Relaxed structures: La2Y2Si3

Hydrostatic pressure was applied to La2Y2Si3. The atoms and the lattice relaxed at each pressure.

La2Y2Si3 (P-6m2), unstable to distortion according to a learned potential, relaxed in r2SCAN (VASP):
{"group": "P-6m2", "cell": {"a": 4.772, "c": 11.243}, "sites": [["La", "2i", "2/3", "1/3", 0.2308], ["Si", "1f", "2/3", "1/3", 0.5], ["Si", "2h", "1/3", "2/3", 0.1099], ["Y", "1a", 0, 0, 0], ["Y", "1d", "1/3", "2/3", 0.5]]}

La2Y2Si3 (P-6m2), unstable to distortion according to a learned potential, relaxed in PBE (VASP):
{"group": "P-6m2", "cell": {"a": 4.762, "c": 11.239}, "sites": [["La", "2i", "2/3", "1/3", 0.2318], ["Si", "1f", "2/3", "1/3", 0.5], ["Si", "2h", "1/3", "2/3", 0.1104], ["Y", "1a", 0, 0, 0], ["Y", "1d", "1/3", "2/3", 0.5]]}

La2Y2Si3 (P-6m2), at 1.5 GPa, relaxed in r2SCAN (VASP):
{"group": "P-6m2", "cell": {"a": 4.739, "c": 11.089}, "sites": [["La", "2i", "2/3", "1/3", 0.2306], ["Si", "1f", "2/3", "1/3", 0.5], ["Si", "2h", "1/3", "2/3", 0.1106], ["Y", "1a", 0, 0, 0], ["Y", "1d", "1/3", "2/3", 0.5]]}

La2Y2Si3 (P-6m2), at 1.5 GPa, relaxed in PBE (VASP):
{"group": "P-6m2", "cell": {"a": 4.725, "c": 11.093}, "sites": [["La", "2i", "2/3", "1/3", 0.2318], ["Si", "1f", "2/3", "1/3", 0.5], ["Si", "2h", "1/3", "2/3", 0.1111], ["Y", "1a", 0, 0, 0], ["Y", "1d", "1/3", "2/3", 0.5]]}

La2Y2Si3 (P-6m2), at 3 GPa, relaxed in r2SCAN (VASP):
{"group": "P-6m2", "cell": {"a": 4.709, "c": 10.947}, "sites": [["La", "2i", "2/3", "1/3", 0.2303], ["Si", "1f", "2/3", "1/3", 0.5], ["Si", "2h", "1/3", "2/3", 0.1113], ["Y", "1a", 0, 0, 0], ["Y", "1d", "1/3", "2/3", 0.5]]}

La2Y2Si3 (P-6m2), at 3 GPa, relaxed in PBE (VASP):
{"group": "P-6m2", "cell": {"a": 4.692, "c": 10.957}, "sites": [["La", "2i", "2/3", "1/3", 0.2317], ["Si", "1f", "2/3", "1/3", 0.5], ["Si", "2h", "1/3", "2/3", 0.1118], ["Y", "1a", 0, 0, 0], ["Y", "1d", "1/3", "2/3", 0.5]]}

La2Y2Si3 (P-6m2), at 4.5 GPa, relaxed in r2SCAN (VASP):
{"group": "P-6m2", "cell": {"a": 4.681, "c": 10.819}, "sites": [["La", "2i", "2/3", "1/3", 0.2301], ["Si", "1f", "2/3", "1/3", 0.5], ["Si", "2h", "1/3", "2/3", 0.112], ["Y", "1a", 0, 0, 0], ["Y", "1d", "1/3", "2/3", 0.5]]}

La2Y2Si3 (P-6m2), at 4.5 GPa, relaxed in PBE (VASP):
{"group": "P-6m2", "cell": {"a": 4.663, "c": 10.831}, "sites": [["La", "2i", "2/3", "1/3", 0.2314], ["Si", "1f", "2/3", "1/3", 0.5], ["Si", "2h", "1/3", "2/3", 0.1124], ["Y", "1a", 0, 0, 0], ["Y", "1d", "1/3", "2/3", 0.5]]}
